Relaxed surfaces of Fe3Ni3B2 (P21)

Miller indices refer to the conventional cell with roughly a = 4.4 Å, b = 5.3 Å, c = 6.6 Å, beta = 90.0°. A slab's termination, or an adsorbate's site, needn't be the most stable one. Unless it was free, the lattice is the bulk crystal's, which may come from another functional.

A (10-3) slab (16 B, 24 Fe and 24 Ni atoms, net moment 71 μB), relaxed in r2SCAN:
64
Lattice="5.2471 0 0 0 14.9266 0 0 0 21.142" pbc="T T F"
B 1.595 3.683 7.214
B 3.018 11.153 7.227
Fe 2.579 6.986 7.275
Ni 3.331 4.45 7.435
Ni 1.216 11.898 7.459
Ni 1.87 14.544 7.459
Fe 4.566 0.386 7.636
Fe 2.606 1.953 7.595
Fe 1.902 9.446 7.567
Fe 5.208 7.855 7.691
Ni 0.829 5.361 7.802
Fe 5.132 2.793 7.871
Ni 4.591 10.236 7.909
Ni 3.687 12.856 7.859
B 4.247 6.08 8.146
B 0.292 13.51 8.19
B 2.929 0.265 9.023
B 1.604 7.761 8.989
Ni 1.859 3.599 9.319
Ni 3.431 8.472 9.325
Fe 2.637 11.067 9.305
Ni 1.061 1.041 9.363
Fe 2.623 5.983 9.498
Fe 4.515 4.414 9.58
Fe 0.014 11.889 9.637
Fe 1.885 13.421 9.57
Ni 3.704 1.938 9.84
Ni 0.825 9.378 9.829
Fe 0.009 6.767 9.88
Ni 4.532 14.248 9.879
B 4.248 10.108 10.115
B 0.301 2.687 10.198
B 2.924 4.245 10.944
B 1.624 11.751 11.027
Fe 2.632 0.165 11.262
Ni 1.08 4.994 11.302
Ni 1.909 7.611 11.263
Ni 3.448 12.481 11.313
Fe 2.637 9.97 11.505
Fe 5.246 0.949 11.644
Fe 1.891 2.519 11.562
Fe 4.509 8.438 11.572
Ni 4.483 3.334 11.823
Ni 3.685 5.892 11.779
Fe 0.014 10.792 11.837
Ni 0.807 13.387 11.817
B 0.306 6.668 12.119
B 4.228 14.098 12.153
B 1.623 0.853 12.996
B 2.916 8.349 12.952
Ni 1.967 11.623 13.233
Ni 3.452 1.571 13.34
Fe 2.508 4.139 13.271
Ni 1.064 9.003 13.283
Fe 5.229 4.979 13.547
Fe 1.942 6.546 13.506
Fe 2.585 14.004 13.451
Fe 4.525 12.413 13.575
Ni 0.708 2.482 13.707
Ni 4.494 7.315 13.683
Ni 3.839 9.961 13.683
B 4.219 3.249 13.928
B 0.394 10.706 13.915
Fe 5.203 14.873 13.867

A (10-3) slab with O added as an adsorbate (16 B, 24 Fe, 24 Ni and 1 O atoms, net moment 70.6 μB), relaxed in r2SCAN with the first 32 atoms held:
65
Lattice="5.2471 0 0 0 14.9266 0 0 0 21.142" pbc="T T F"
B 1.595 3.683 5.964
Fe 2.579 6.986 6.025
B 3.018 11.153 5.977
Ni 3.331 4.45 6.185
Ni 1.216 11.898 6.209
Ni 1.87 14.544 6.209
Fe 2.606 1.953 6.345
Fe 1.902 9.446 6.317
Fe 4.566 0.386 6.386
Fe 5.208 7.855 6.441
Fe 5.132 2.793 6.621
Ni 0.829 5.361 6.552
Ni 3.687 12.856 6.609
Ni 4.591 10.236 6.659
B 4.247 6.08 6.896
B 0.292 13.51 6.94
B 1.604 7.761 7.739
B 2.929 0.265 7.773
Ni 1.061 1.041 8.113
Ni 1.859 3.599 8.069
Ni 3.431 8.472 8.075
Fe 2.637 11.067 8.055
Fe 2.623 5.983 8.248
Fe 4.515 4.414 8.33
Fe 1.885 13.421 8.32
Fe 0.014 11.889 8.387
Ni 3.704 1.938 8.59
Fe 0.009 6.767 8.63
Ni 0.825 9.378 8.579
Ni 4.532 14.248 8.629
B 0.301 2.687 8.948
B 4.248 10.108 8.865
B 2.922 4.255 9.692
B 1.621 11.772 9.794
Fe 2.6 0.149 9.992
Ni 1.913 7.599 10.002
Ni 1.081 4.998 10.054
Ni 3.458 12.481 10.11
Fe 2.636 9.964 10.247
Fe 1.893 2.515 10.301
Fe 4.51 8.427 10.311
Fe 0.006 0.965 10.384
Ni 3.691 5.89 10.532
Ni 4.487 3.35 10.561
Fe 0.001 10.797 10.581
Ni 0.805 13.401 10.621
B 4.219 14.151 10.84
B 0.315 6.672 10.878
B 1.587 0.771 11.725
B 2.92 8.308 11.679
Ni 3.412 1.6 12.033
Fe 2.509 4.129 12.024
Ni 1.065 8.953 12.007
Ni 1.952 11.584 11.952
Fe 5.238 4.965 12.301
Fe 1.946 6.522 12.263
Fe 2.682 14.037 12.302
Ni 0.71 2.452 12.429
Ni 4.493 7.296 12.436
Ni 3.838 9.912 12.408
Fe 4.505 12.33 12.479
B 0.399 10.637 12.633
Fe 5.133 14.858 12.638
B 4.229 3.235 12.663
O 4.007 13.713 13.637
